Relaxed point defects in WSeTe (Pnnm)

Each is one defect in a periodic cell, named by the atoms that it adds and removes. Nearby atoms may have rearranged, and its site needn't be the most stable one. Unless it was free, the lattice is the bulk crystal's, which may come from another functional.

One W vacancy (Se24Te24W23, charge -4, atomic moments summing to 1.7 μB), relaxed in r2SCAN+rVV10:
71
Lattice="0 -11.7813 0 0 -5.8906 10.2474 -13.8644 0 0" pbc="T T T"
W -3.475 -7.982 0.001
Te -12.34 -7.61 0
W -10.403 -3.765 0.013
W -3.479 -10.933 1.715
Se -11.878 -10.652 1.721
Te -8.505 -10.696 1.725
Te -5.378 -7.017 1.697
Se -1.871 -7.002 1.701
W -10.412 -6.59 1.661
W -3.48 -5.053 1.693
Se -12.037 -4.699 1.713
Te -8.488 -4.718 1.701
Te -5.376 -1.113 1.702
Se -1.873 -1.104 1.704
W -10.365 -12.683 1.779
Se -8.868 -7.769 3.336
Te -1.573 -9.961 3.403
Se -5.091 -9.945 3.407
W -3.476 -7.998 3.397
Te -12.204 -7.763 3.352
Se -5.067 -4.053 3.409
Te -1.605 -4.069 3.412
W -10.391 -3.788 3.42
W -3.476 -2.089 3.406
Te -12.28 -13.595 3.45
Se -8.763 -13.632 3.467
W -10.397 -9.809 3.52
Te -5.36 -12.904 5.123
Se -1.884 -12.89 5.125
W -3.479 -10.927 5.104
Te -5.357 -7.016 5.117
Se -1.887 -7 5.117
W -10.379 -6.742 5.109
W -3.481 -5.033 5.133
Se -12.01 -4.811 5.075
Te -8.478 -4.798 5.094
W -10.387 -12.63 5.154
Se -12.027 -10.703 5.189
Te -8.477 -10.688 5.169
W -10.381 -15.646 6.746
W -3.475 -13.891 6.832
Te -1.602 -9.959 6.827
Se -5.069 -9.943 6.828
W -10.394 -9.676 6.84
W -3.477 -7.981 6.841
Te -12.275 -7.708 6.797
Se -8.758 -7.749 6.782
Se -5.092 -4.056 6.837
Te -1.577 -4.075 6.836
Te -12.238 -13.648 6.874
Se -8.832 -13.643 6.88
Te -8.459 -16.579 8.502
Te -5.371 -12.909 8.541
Se -1.877 -12.896 8.538
W -10.412 -12.531 8.539
W -3.48 -10.938 8.539
Se -12.019 -10.611 8.545
Te -5.384 -7 8.537
Se -1.868 -6.992 8.538
W -10.36 -6.777 8.462
W -3.481 -5.046 8.525
Se -11.806 -16.511 8.582
Te -8.503 -10.63 8.562
Te -1.587 -15.85 10.245
Se -5.072 -15.838 10.246
Se -8.955 -13.66 10.243
Te -1.589 -9.96 10.241
Se -5.075 -9.936 10.243
W -3.468 -7.98 10.237
Se -8.805 -7.7 10.245
Te -12.229 -7.635 10.243

One W vacancy (Se24Te24W23, charge -3, atomic moments summing to 0.9 μB), relaxed in r2SCAN+rVV10:
71
Lattice="0 -11.7813 0 0 -5.8906 10.2474 -13.8644 0 0" pbc="T T T"
Se -5.071 -9.949 -0.001
W -3.471 -7.988 -0.001
W -10.409 -3.758 0.014
W -10.41 -6.592 1.637
W -3.479 -10.936 1.712
Se -11.873 -10.653 1.731
Te -8.485 -10.727 1.744
Te -5.369 -7.019 1.698
Se -1.873 -7.003 1.705
W -3.478 -5.051 1.696
Se -12.037 -4.701 1.714
Te -8.49 -4.709 1.702
Te -5.368 -1.122 1.703
Se -1.872 -1.106 1.706
W -10.364 -12.682 1.77
Te -12.189 -7.775 3.337
Se -8.864 -7.777 3.323
Te -1.581 -9.964 3.407
Se -5.086 -9.948 3.41
W -3.476 -7.998 3.403
Se -5.067 -4.055 3.411
Te -1.6 -4.071 3.413
W -10.393 -3.8 3.422
W -3.473 -2.094 3.408
Te -12.273 -13.602 3.45
Se -8.772 -13.638 3.47
W -10.392 -9.832 3.505
Te -5.357 -12.908 5.122
Se -1.88 -12.891 5.124
W -3.479 -10.931 5.109
Te -5.356 -7.018 5.118
Se -1.883 -7.003 5.117
W -10.369 -6.741 5.108
W -3.478 -5.039 5.129
Se -12.005 -4.817 5.074
Te -8.477 -4.79 5.113
W -10.388 -12.628 5.163
Se -12.019 -10.697 5.19
Te -8.472 -10.688 5.177
W -10.393 -15.619 6.752
W -3.472 -13.89 6.83
Te -1.6 -9.962 6.827
Se -5.068 -9.945 6.831
W -10.391 -9.666 6.838
W -3.474 -7.984 6.837
Te -12.271 -7.703 6.789
Se -8.763 -7.734 6.797
Se -5.082 -4.057 6.835
Te -1.581 -4.077 6.834
Te -12.262 -13.64 6.862
Se -8.828 -13.635 6.881
Te -8.449 -16.563 8.503
Te -5.364 -12.912 8.541
Se -1.876 -12.897 8.537
W -10.431 -12.532 8.522
W -3.477 -10.94 8.539
Se -12.021 -10.598 8.538
Te -5.372 -7.008 8.539
Se -1.869 -6.996 8.537
W -10.373 -6.762 8.478
W -3.479 -5.047 8.53
Se -11.789 -16.494 8.588
Te -8.512 -10.626 8.562
Te -1.587 -15.854 10.246
Se -9.011 -13.666 10.23
Te -12.382 -13.458 10.235
Te -1.588 -9.963 10.242
Se -5.071 -9.94 10.244
W -3.465 -7.985 10.24
Se -8.806 -7.697 10.241
Te -12.248 -7.633 10.245

One interstitial Se atom (Se25Te24W24, charge -2), relaxed in r2SCAN+rVV10:
73
Lattice="0 -11.7813 0 0 -5.8906 10.2474 -13.8644 0 0" pbc="T T T"
Se -5.173 -9.914 0.028
Te -1.683 -9.919 0.008
W -3.592 -7.969 0.029
Se -8.696 -7.783 0.02
Se -5.17 -3.996 0.015
W -10.268 -3.811 0.037
Te -12.182 -1.863 0.015
Se -8.69 -1.865 0.031
W -10.304 -12.675 1.728
W -3.559 -10.889 1.722
Se -11.897 -10.706 1.715
Te -8.433 -10.698 1.704
Te -5.431 -6.972 1.728
Se -1.968 -6.964 1.715
W -10.305 -6.781 1.706
W -3.56 -4.995 1.701
Se -11.896 -4.813 1.718
Te -8.431 -4.81 1.732
Te -5.433 -1.078 1.698
Se -1.967 -1.075 1.711
Se -8.696 -13.673 3.415
Se -5.166 -9.887 3.41
W -10.275 -9.703 3.403
W -3.554 -7.944 3.438
Te -12.181 -7.75 3.42
Se -8.693 -7.757 3.402
Se -5.172 -4.021 3.4
Te -1.683 -4.025 3.415
W -10.307 -3.839 3.445
W -3.594 -2.075 3.394
Te -12.183 -13.635 3.461
Te -1.677 -9.927 3.453
Te -5.457 -12.867 5.112
Se -2.037 -12.855 5.105
W -10.258 -12.684 5.133
W -3.6 -10.877 5.127
Se -11.823 -10.707 5.109
Te -8.407 -10.691 5.119
Te -5.478 -6.94 5.09
W -10.285 -6.786 5.123
W -3.58 -4.991 5.116
Te -8.387 -4.839 5.101
Se -1.983 -6.942 5.153
Se -11.882 -4.833 5.159
W -10.194 -15.699 6.842
Te -12.105 -13.767 6.835
W -3.6 -13.832 6.832
Se -8.665 -13.686 6.841
Se 0 -11.781 6.845
Se -5.201 -9.875 6.834
Te -1.76 -9.794 6.841
W -10.265 -9.728 6.844
W -3.67 -7.862 6.832
Te -12.16 -7.778 6.842
Se -8.687 -7.766 6.841
Se -5.178 -4.013 6.836
Te -1.705 -4.002 6.837
Se -11.88 -16.618 8.524
W -3.608 -10.875 8.544
Se -1.985 -6.946 8.518
Te -8.388 -16.62 8.588
Te -5.459 -12.869 8.557
Se -2.046 -12.854 8.57
W -10.263 -12.686 8.551
Se -11.825 -10.704 8.574
Te -8.408 -10.694 8.565
Te -5.476 -6.94 8.576
W -10.284 -6.79 8.562
W -3.58 -4.991 8.555
W -10.31 -15.614 10.241
Te -12.188 -13.632 10.224
Te -1.682 -9.928 10.215
W -3.558 -7.942 10.234

One interstitial Se atom (Se25Te24W24, charge -1, atomic moments summing to 0.8 μB), relaxed in r2SCAN+rVV10:
73
Lattice="0 -11.7813 0 0 -5.8906 10.2474 -13.8644 0 0" pbc="T T T"
Se -5.176 -9.942 0.017
Te -1.684 -9.937 0.009
W -3.6 -7.994 0.03
Se -8.692 -7.76 0.028
Se -5.173 -4.02 0.018
W -10.262 -3.785 0.047
Te -12.181 -1.845 0.021
Se -8.69 -1.836 0.026
W -10.302 -12.65 1.728
W -3.563 -10.912 1.715
Se -11.894 -10.682 1.719
Te -8.427 -10.678 1.702
Te -5.438 -6.991 1.729
Se -1.97 -6.988 1.712
W -10.301 -6.758 1.715
W -3.562 -5.02 1.702
Se -11.895 -4.792 1.72
Te -8.422 -4.79 1.74
Te -5.442 -1.099 1.69
Se -1.97 -1.097 1.71
Se -8.691 -13.649 3.412
Se -5.173 -9.909 3.402
Te -1.682 -9.95 3.44
W -10.265 -9.676 3.401
W -3.555 -7.967 3.433
Te -12.18 -7.733 3.42
Se -8.689 -7.728 3.413
Se -5.175 -4.052 3.404
Te -1.686 -4.043 3.411
W -10.308 -3.812 3.442
W -3.603 -2.103 3.383
Te -12.181 -13.61 3.455
Te -5.47 -12.9 5.109
Se -2.051 -12.894 5.087
W -10.252 -12.645 5.118
W -3.61 -10.915 5.105
Se -11.814 -10.668 5.101
Te -8.394 -10.66 5.121
Te -5.464 -6.97 5.101
Se -1.968 -6.962 5.137
W -10.293 -6.763 5.128
W -3.572 -5.016 5.117
Se -11.892 -4.813 5.149
Te -8.405 -4.805 5.116
W -3.604 -13.862 6.831
Te -12.078 -13.696 6.844
Se -8.683 -13.659 6.844
Se 0 -11.78 6.84
Se -5.182 -9.901 6.833
Te -1.787 -9.865 6.833
W -10.26 -9.699 6.846
W -3.629 -7.892 6.827
Te -12.169 -7.755 6.843
Se -8.691 -7.735 6.843
Se -5.174 -4.044 6.835
Te -1.696 -4.024 6.834
W -10.236 -15.668 6.851
Se -11.896 -16.598 8.541
Se -1.973 -6.966 8.528
W -3.572 -5.015 8.55
Te -8.401 -16.591 8.578
Te -5.471 -12.9 8.555
Se -2.051 -12.893 8.577
W -10.255 -12.646 8.572
W -3.613 -10.915 8.56
Se -11.813 -10.666 8.59
Te -8.396 -10.661 8.57
Te -5.459 -6.973 8.563
W -10.293 -6.764 8.561
W -10.31 -15.592 10.245
Te -12.183 -13.61 10.237
Te -1.683 -9.952 10.223
W -3.556 -7.968 10.236

One interstitial Te atom (Se24Te25W24, charge -2), relaxed in r2SCAN+rVV10:
73
Lattice="0 -11.7813 0 0 -5.8906 10.2474 -13.8644 0 0" pbc="T T T"
Se -5.214 -9.888 0.031
Te -1.718 -9.889 0.01
W -3.638 -7.947 0.036
Se -8.645 -7.82 0.031
Se -5.223 -3.96 0.027
W -10.22 -3.832 0.049
Te -12.145 -1.895 0.018
Se -8.648 -1.891 0.035
W -10.266 -12.706 1.73
W -3.596 -10.858 1.724
Se -11.859 -10.733 1.715
Te -8.402 -10.724 1.7
Te -5.462 -6.944 1.73
Se -2.006 -6.936 1.715
W -10.268 -6.812 1.704
W -3.598 -4.964 1.699
Se -11.857 -4.841 1.723
Te -8.398 -4.841 1.738
Te -5.467 -1.048 1.694
Se -2.007 -1.047 1.708
Se -8.643 -13.71 3.403
Se -5.218 -9.85 3.398
W -10.227 -9.725 3.396
W -3.59 -7.919 3.44
Te -12.145 -7.781 3.42
Se -8.652 -7.782 3.399
Se -5.214 -3.997 3.396
Te -1.72 -3.994 3.413
W -3.643 -2.055 3.382
Te -12.137 -13.659 3.472
Te -1.718 -9.904 3.463
W -10.268 -3.867 3.454
Te -5.508 -12.845 5.102
Se -2.118 -12.821 5.099
W -10.184 -12.721 5.122
W -3.671 -10.835 5.117
Se -11.744 -10.743 5.107
Te -8.353 -10.711 5.111
Te -5.52 -6.907 5.075
W -10.245 -6.818 5.12
W -3.62 -4.958 5.113
Te -8.343 -4.874 5.093
Se -2.022 -6.902 5.152
Se -11.845 -4.874 5.16
Te -11.998 -13.841 6.83
W -3.665 -13.806 6.833
Se -8.605 -13.735 6.841
Te -0.001 -11.78 6.843
W -10.2 -9.755 6.843
Se -5.26 -9.825 6.835
Te -1.868 -9.72 6.846
Te -12.117 -7.819 6.841
Se -8.64 -7.786 6.843
W -3.73 -7.797 6.833
W -10.135 -3.982 6.841
Se -5.225 -3.993 6.835
Te -1.748 -3.96 6.837
Se -11.841 -16.658 8.525
Se -2.022 -6.906 8.517
Te -8.346 -16.653 8.601
Te -5.511 -12.849 8.565
Se -2.125 -12.818 8.572
W -10.194 -12.727 8.561
W -3.682 -10.837 8.555
Se -11.744 -10.739 8.579
Te -8.358 -10.716 8.574
Te -5.52 -6.905 8.585
W -10.244 -6.822 8.566
W -3.62 -4.96 8.558
W -10.275 -15.639 10.238
Te -12.147 -13.656 10.215
Te -1.726 -9.903 10.206
W -3.596 -7.913 10.226

One interstitial Te atom (Se24Te25W24, charge -1, atomic moments summing to 0.8 μB), relaxed in r2SCAN+rVV10:
73
Lattice="0 -11.7813 0 0 -5.8906 10.2474 -13.8644 0 0" pbc="T T T"
Se -5.238 -9.917 0.022
Te -1.74 -9.909 0.013
W -3.666 -7.972 0.039
Se -8.626 -7.795 0.034
Se -5.238 -3.985 0.025
Te -12.124 -1.874 0.023
Se -8.626 -1.861 0.03
W -10.194 -3.807 0.058
W -10.244 -12.677 1.728
W -3.621 -10.883 1.717
Se -11.837 -10.708 1.717
Te -8.376 -10.703 1.697
Te -5.49 -6.967 1.734
Se -2.028 -6.962 1.713
W -10.243 -6.786 1.712
W -3.62 -4.992 1.701
Se -11.836 -4.819 1.721
Te -8.369 -4.815 1.747
Te -5.495 -1.072 1.685
Se -2.028 -1.069 1.709
Se -8.627 -13.684 3.405
Se -5.238 -9.875 3.396
Te -1.743 -9.925 3.446
W -10.2 -9.698 3.392
W -3.61 -7.939 3.437
Te -12.126 -7.76 3.417
Se -8.627 -7.753 3.408
Se -5.237 -4.027 3.4
Te -1.741 -4.014 3.406
W -10.253 -3.841 3.446
W -3.67 -2.08 3.373
Te -12.12 -13.633 3.457
Te -5.535 -12.881 5.102
Se -2.139 -12.862 5.082
W -10.172 -12.676 5.109
W -3.69 -10.882 5.098
Se -11.726 -10.7 5.097
Te -8.327 -10.679 5.114
Te -5.523 -6.938 5.09
Se -2.025 -6.923 5.137
W -10.234 -6.796 5.123
W -3.631 -4.984 5.112
Se -11.836 -4.852 5.149
Te -8.346 -4.84 5.106
Te -11.961 -13.767 6.842
W -3.679 -13.833 6.832
Se -8.611 -13.703 6.843
Te 0 -11.78 6.842
Se -5.254 -9.858 6.834
Te -1.904 -9.793 6.835
W -10.185 -9.728 6.845
Te -12.106 -7.794 6.844
Se -8.631 -7.759 6.843
W -3.704 -7.832 6.826
Se -5.233 -4.02 6.835
Te -1.758 -3.985 6.835
W -10.16 -3.947 6.85
Se -11.839 -16.637 8.54
Se -2.03 -6.927 8.529
Te -8.341 -16.622 8.587
Te -5.537 -12.882 8.563
Se -2.141 -12.861 8.581
W -10.175 -12.679 8.58
W -3.694 -10.884 8.568
Se -11.723 -10.698 8.596
Te -8.33 -10.68 8.577
Te -5.518 -6.94 8.571
W -10.233 -6.796 8.565
W -3.631 -4.982 8.555
W -10.255 -15.62 10.241
Te -12.123 -13.634 10.232
Te -1.745 -9.928 10.218
W -3.611 -7.938 10.232

One interstitial W atom (Se24Te24W25, charge +2), loosely relaxed in r2SCAN+rVV10:
73
Lattice="0 -11.7813 0 0 -5.8906 10.2474 -13.8644 0 0" pbc="T T T"
W -10.407 -9.561 0.017
W -3.446 -8.098 0.007
Se -8.83 -7.595 0.009
W -10.426 -3.676 0.031
Te -12.295 -1.704 0.027
Se -8.826 -1.723 0.019
Te -12.341 -7.631 0.06
W -10.402 -12.51 1.732
W -3.443 -11.044 1.692
Se -12.006 -10.563 1.708
Te -8.517 -10.547 1.713
Te -5.348 -7.125 1.699
Se -1.86 -7.109 1.704
W -10.422 -6.627 1.719
W -3.464 -5.161 1.68
Se -12.007 -4.661 1.737
Te -8.531 -4.661 1.722
Te -5.335 -1.228 1.689
Se -1.859 -1.229 1.674
Te -12.287 -13.497 3.429
Se -8.808 -13.493 3.435
Se -5.036 -10.077 3.402
Te -1.524 -10.038 3.351
W -10.42 -9.574 3.404
W -3.459 -8.11 3.395
Te -12.292 -7.606 3.436
Se -8.829 -7.607 3.419
Se -5.041 -4.167 3.392
Te -1.572 -4.186 3.384
W -10.394 -3.677 3.439
W -3.44 -2.214 3.381
W -3.358 -11.06 5.041
Te -5.248 -13.027 5.145
Se -1.79 -13.029 5.08
W -10.419 -12.504 5.122
Se -12.033 -10.554 5.117
Te -5.348 -7.109 5.098
Se -1.874 -7.123 5.111
W -3.449 -5.153 5.104
Se -11.992 -4.663 5.132
Te -8.504 -4.671 5.132
Te -8.587 -10.454 5.197
W -10.411 -6.628 5.15
Se -4.97 -10.125 6.735
W -10.384 -15.486 6.838
W -3.358 -14.043 6.8
Te -12.29 -13.512 6.839
W -6.93 -11.777 6.831
Te -1.576 -10.049 6.82
W -3.482 -8.075 6.822
Te -12.343 -7.541 6.848
Se -5.033 -4.162 6.804
Te -1.524 -4.239 6.81
Se -8.894 -13.435 6.923
W -10.509 -9.519 6.86
Se -8.834 -7.619 6.855
Se -11.993 -16.438 8.548
Te -5.279 -13.107 8.464
Se -1.834 -13.008 8.542
W -3.447 -11.058 8.537
Te -8.619 -10.535 8.515
Te -5.362 -7.109 8.528
Se -1.873 -7.117 8.527
W -3.455 -5.153 8.509
Te -8.519 -16.453 8.561
W -10.508 -12.502 8.617
Se -12.077 -10.534 8.579
W -10.418 -6.628 8.554
Se -5.037 -15.956 10.24
Te -1.573 -15.956 10.222
Se -5.058 -10.069 10.225
Te -1.578 -10.066 10.229
W -3.471 -8.104 10.22

One interstitial W atom (Se24Te24W25, charge +3, atomic moments summing to 0.9 μB), relaxed in r2SCAN+rVV10:
73
Lattice="0 -11.7813 0 0 -5.8906 10.2474 -13.8644 0 0" pbc="T T T"
Se -5.029 -10.062 0.01
W -3.426 -8.108 0.022
Te -12.325 -7.621 0.018
Se -8.828 -7.612 0.003
Te -1.536 -4.162 0.002
W -10.443 -3.678 0.038
Te -12.31 -1.711 0.016
Se -8.842 -1.72 0.024
W -10.428 -12.514 1.731
W -3.439 -11.048 1.71
Se -12.026 -10.559 1.697
Te -8.539 -10.551 1.698
Te -5.327 -7.12 1.713
Se -1.84 -7.112 1.715
W -10.427 -6.622 1.702
W -3.438 -5.157 1.681
Se -12.028 -4.668 1.73
Te -8.541 -4.66 1.73
Te -5.325 -1.23 1.682
Se -1.838 -1.222 1.681
Te -12.33 -13.51 3.409
Se -8.83 -13.5 3.425
Se -5.038 -10.059 3.408
Te -1.541 -10.05 3.393
W -10.44 -9.563 3.389
W -3.448 -8.097 3.415
Te -12.31 -7.6 3.415
Se -8.837 -7.609 3.402
Se -5.025 -4.169 3.388
Te -1.556 -4.178 3.396
W -10.42 -3.678 3.432
W -3.423 -2.213 3.374
Te -5.277 -13.053 5.115
Se -1.817 -13.014 5.093
W -10.467 -12.515 5.089
W -3.406 -11.054 5.068
Se -12.046 -10.545 5.106
Te -8.605 -10.51 5.133
Te -5.339 -7.097 5.108
Se -1.858 -7.102 5.121
W -10.424 -6.643 5.133
W -3.443 -5.136 5.117
Se -12.007 -4.674 5.137
Te -8.53 -4.682 5.122
W -10.402 -15.491 6.841
W -3.385 -14.024 6.815
Te -12.297 -13.514 6.841
Se -8.892 -13.455 6.836
W -6.932 -11.779 6.829
Se -4.972 -10.107 6.823
Te -1.57 -10.048 6.818
W -10.482 -9.537 6.844
W -3.464 -8.069 6.818
Te -12.339 -7.577 6.838
Se -8.832 -7.624 6.835
Se -5.034 -4.157 6.824
Te -1.527 -4.203 6.821
Se -12.008 -16.459 8.538
Te -5.263 -13.053 8.526
Te -8.59 -10.508 8.544
Te -5.336 -7.099 8.538
Se -1.858 -7.107 8.522
W -10.423 -6.645 8.541
W -3.442 -5.137 8.526
Te -8.527 -16.465 8.55
Se -1.82 -13.017 8.552
W -10.46 -12.508 8.59
W -3.4 -11.048 8.57
Se -12.05 -10.548 8.566
Te -1.556 -15.962 10.244
W -10.418 -15.465 10.244
Se -5.036 -10.062 10.234
W -3.446 -8.103 10.227

One interstitial W atom (Se24Te24W25, charge +1, atomic moments summing to 0.9 μB), relaxed in r2SCAN+rVV10:
73
Lattice="0 -11.7813 0 0 -5.8906 10.2474 -13.8644 0 0" pbc="T T T"
W -10.425 -9.571 0.012
W -3.423 -8.094 0.012
Te -1.523 -4.144 0.023
W -10.443 -3.688 0.022
Te -12.306 -1.712 0.009
Se -8.843 -1.731 0.012
Te -12.356 -7.644 0.054
W -10.43 -12.523 1.726
W -3.431 -11.036 1.706
Se -12.027 -10.57 1.702
Te -8.541 -10.557 1.713
Te -5.325 -7.114 1.699
Se -1.839 -7.101 1.71
W -10.434 -6.635 1.706
W -3.436 -5.147 1.686
Se -12.026 -4.677 1.724
Te -8.547 -4.668 1.715
Te -5.318 -1.222 1.697
Se -1.84 -1.213 1.687
Te -12.343 -13.528 3.387
Se -8.847 -13.496 3.441
Se -5.018 -10.068 3.424
Te -1.509 -10.028 3.357
W -10.443 -9.577 3.399
W -3.441 -8.101 3.4
Te -12.307 -7.603 3.427
Se -8.844 -7.619 3.414
Se -5.023 -4.159 3.399
Te -1.559 -4.177 3.402
W -10.423 -3.683 3.424
W -3.423 -2.202 3.391
Se -1.771 -13.014 5.084
W -10.512 -12.527 5.099
W -3.332 -11.036 5.063
Se -12.081 -10.55 5.1
Te -5.328 -7.114 5.11
Se -1.859 -7.11 5.115
W -10.427 -6.636 5.145
W -3.438 -5.143 5.119
Se -12.009 -4.672 5.13
Te -8.533 -4.669 5.127
Te -5.216 -12.998 5.166
Te -8.653 -10.539 5.187
W -10.412 -15.476 6.835
W -3.326 -14.03 6.813
Te -12.345 -13.531 6.837
W -6.932 -11.778 6.83
Se -4.939 -10.151 6.799
Te -1.522 -10.03 6.822
W -10.541 -9.531 6.846
W -3.454 -8.084 6.824
Se -8.85 -7.644 6.84
Te -12.36 -7.54 6.841
Te -1.506 -4.24 6.818
Se -5.016 -4.136 6.819
Se -8.926 -13.41 6.86
Se -12.006 -16.451 8.544
Te -8.538 -16.449 8.549
Te -5.214 -13.023 8.473
Te -8.651 -10.563 8.492
Te -5.333 -7.111 8.532
Se -1.856 -7.109 8.53
W -10.428 -6.637 8.54
W -3.439 -5.145 8.514
Se -1.785 -13.012 8.559
W -10.534 -12.526 8.595
W -3.354 -11.036 8.561
Se -12.095 -10.548 8.575
Te -1.559 -15.959 10.232
Se -5.022 -15.943 10.245
Se -8.849 -13.494 10.235
Se -5.02 -10.066 10.219
W -3.443 -8.098 10.234

Se in place of one W atom (Se25Te24W23, charge +2), relaxed in r2SCAN+rVV10:
72
Lattice="0 -11.7813 0 0 -5.8906 10.2474 -13.8644 0 0" pbc="T T T"
Se -5.067 -9.947 0.002
Se -5.068 -4.054 0
W -10.392 -3.778 0.032
Te -12.222 -1.775 0.042
Se -8.791 -1.828 0.015
Se -8.824 -7.578 0.115
Te -12.401 -7.46 0.065
W -3.473 -10.936 1.706
Te -5.343 -7.019 1.705
Se -1.877 -6.996 1.704
W -3.476 -5.041 1.707
Se -12.048 -4.679 1.733
Te -8.486 -4.705 1.747
Te -5.353 -1.119 1.71
Se -1.875 -1.11 1.703
W -10.307 -12.705 1.84
Se -11.765 -10.653 1.769
W -10.424 -6.58 1.774
Te -8.468 -10.763 1.855
Te -1.582 -9.972 3.408
Se -5.062 -9.944 3.411
W -3.458 -7.995 3.408
Te -12.273 -7.771 3.402
Se -8.842 -7.758 3.389
Se -5.066 -4.053 3.415
Te -1.596 -4.069 3.414
W -10.411 -3.793 3.449
W -3.469 -2.096 3.408
Se -8.747 -13.683 3.526
Te -12.292 -13.589 3.473
W -10.407 -9.76 3.577
Te -5.341 -12.91 5.123
Se -1.878 -12.891 5.121
W -3.474 -10.934 5.115
Te -5.341 -7.022 5.114
Se -1.875 -7.003 5.122
W -10.396 -6.778 5.124
W -3.475 -5.048 5.116
Se -12.022 -4.824 5.086
Te -8.496 -4.815 5.114
W -10.377 -12.636 5.167
Se -12.017 -10.717 5.217
Te -8.43 -10.714 5.156
W -10.414 -15.633 6.756
W -3.467 -13.882 6.829
Te -1.601 -9.964 6.828
Se -5.065 -9.947 6.831
W -10.382 -9.682 6.835
W -3.468 -7.99 6.831
Te -12.318 -7.785 6.781
Se -8.744 -7.783 6.761
Se -5.065 -4.057 6.83
Te -1.598 -4.073 6.827
Se -8.8 -13.652 6.872
Te -12.303 -13.627 6.852
Se -12.073 -5.002 8.349
W -10.373 -6.878 8.438
Te -5.346 -12.912 8.54
Se -1.878 -12.89 8.537
W -10.413 -12.559 8.537
W -3.477 -10.935 8.537
Te -5.35 -7.013 8.531
Se -1.878 -7 8.54
W -3.475 -5.041 8.537
Te -8.495 -4.904 8.478
Te -8.495 -10.653 8.556
Se -11.998 -10.614 8.55
Se -10.52 -15.162 9.492
Te -1.586 -15.858 10.245
W -3.463 -13.886 10.243
Te -1.6 -9.955 10.244
W -3.475 -7.987 10.245

Se in place of one W atom (Se25Te24W23, charge -2), loosely relaxed in r2SCAN+rVV10:
72
Lattice="0 -11.7813 0 0 -5.8906 10.2474 -13.8644 0 0" pbc="T T T"
Te -1.583 -9.95 -0.001
Se -5.062 -9.94 -0.001
Se -8.872 -7.684 0.027
Te -12.261 -7.635 0.032
Te -1.575 -4.063 -0.001
Se -5.057 -4.041 0.004
W -3.448 -2.09 0.006
Te -12.204 -1.697 0.043
Se -8.884 -1.705 0.042
W -3.469 -10.923 1.713
Te -5.353 -7.008 1.705
Se -1.866 -6.995 1.703
W -3.466 -5.039 1.701
Se -11.973 -4.725 1.716
Te -8.536 -4.72 1.713
Te -5.351 -1.113 1.706
Se -1.86 -1.093 1.716
Se -11.946 -10.693 1.831
Te -8.546 -10.682 1.778
W -10.393 -6.699 1.781
W -10.397 -12.653 1.925
Te -1.574 -9.955 3.412
Se -5.073 -9.934 3.411
W -3.461 -7.986 3.409
Te -12.292 -7.727 3.401
Se -8.768 -7.744 3.408
Te -1.587 -4.062 3.409
Se -5.063 -4.044 3.408
W -10.398 -3.74 3.444
W -3.463 -2.086 3.414
Te -12.33 -13.614 3.526
Se -8.733 -13.637 3.52
W -10.395 -9.658 3.517
Te -5.354 -12.893 5.12
Se -1.872 -12.878 5.129
W -3.471 -10.923 5.111
Te -5.343 -7.011 5.121
Se -1.865 -6.988 5.119
W -10.394 -6.77 5.07
W -3.472 -5.033 5.114
Se -11.989 -4.811 5.071
Te -8.52 -4.799 5.078
W -10.387 -12.668 5.163
Se -11.982 -10.706 5.188
Te -8.516 -10.693 5.171
W -3.474 -13.854 6.834
Te -1.588 -9.958 6.826
Se -5.056 -9.936 6.831
W -3.455 -7.98 6.828
Te -12.258 -7.774 6.782
Se -8.814 -7.76 6.786
Se -5.057 -4.04 6.826
Te -1.604 -4.041 6.819
W -10.389 -9.722 6.897
W -10.409 -3.981 6.858
Se -8.881 -13.661 6.97
Te -12.183 -13.642 6.966
Se -12.387 -5.007 8.175
Te -8.19 -4.94 8.273
W -10.404 -6.641 8.413
Te -5.363 -12.892 8.547
Se -1.866 -12.882 8.543
W -3.467 -10.929 8.542
Te -5.331 -7.026 8.543
Se -1.858 -6.99 8.538
W -3.467 -5.039 8.533
W -10.391 -12.435 8.644
Se -12.059 -10.58 8.585
Te -8.451 -10.565 8.591
Se -10.438 -15.977 9.513
W -3.467 -13.867 10.244
W -10.4 -9.63 10.233
